Crystal record: CdAlPSe (R3m)

CdAlPSe was modelled from CdInPSe (R3m; itself a constructed crystal) by replacing In by Al.

r2SCAN: meta-GGA DFT (VASP), gave the structure
HSE06: hybrid DFT (VASP), at the r2SCAN geometry

Computing times, on virtual CPUs of a shared Intel Xeon server
Method | k-points | One run
r2SCAN (VASP) | 8×8×8 | 86 s on 1 CPU
mBJ (VASP) | 8×8×8 | 72 s on 1 CPU
B3PW91 (VASP) | 5×5×5 | 4.5 min on 2 CPUs
HSE06 (VASP) | 5×5×5 | 4.6 min on 2 CPUs
One run is the wall time to compute the 4-atom cell from scratch, at fixed geometry with those k-points, plus any analysis of its bands, orbitals and charges, which differs between methods.

The formation energy's elemental references include orthorhombic P. A mobility here is the drift mobility that phonons alone allow, with no impurities, defects or alloy disorder; a Hall mobility can be 0.6 to 2 times that. It is from the Boltzmann equation at the r2SCAN geometry, with bands fitted to a separate HSE06 run and spin–orbit coupling added. The phonons and couplings are PBEsol's, as the program for them takes no meta-GGA. The phonons are adjusted to match the speeds of sound and zone-centre vibrations of r2SCAN (VASP), and PBEsol's permittivity is lowered by a rule tuned to measured ones. In tests with r2SCAN the mobility was 0.7 to 1.2 times the highest measured one for the purest crystals (Si, Ge, GaAs and InP). Across 33 crystals this ratio was typically 1.3, as it was with PBEsol, and between 0.8 and 5 in four cases out of five. A change of under about 10% can be numerical.

Property | r2SCAN | HSE06
Band gap (eV) | 1.96 | 2.36
Formation energy (eV/atom) | −0.690 | n/a
Volume per atom (Å³) | 23.94 | n/a
Electron mobility at 300 K (mean over directions), in cm²/(V s) | 830 | n/a

In r2SCAN the gap is direct; the valence edge is mainly Se p; the conduction edge is mainly Cd s, Se s and P s. GAM in the program VASP disagrees on the formation energy, giving −0.162 eV/atom. WC in the program GPAW disagrees on the band gap, giving 1.28 eV.

At 0 K, r2SCAN finds no imaginary vibration at the zone centre.

The crystal is trigonal (R3m). Its primitive cell in extended XYZ format, in Å:
4
Lattice="2.0093 3.4802 0 -2.0093 3.4802 0 0 -2.3201 6.8487" pbc="T T T"
P 0 4.64 4.272
Se 0 2.32 1.185
Cd 0 4.64 6.789
Al 0 2.32 3.602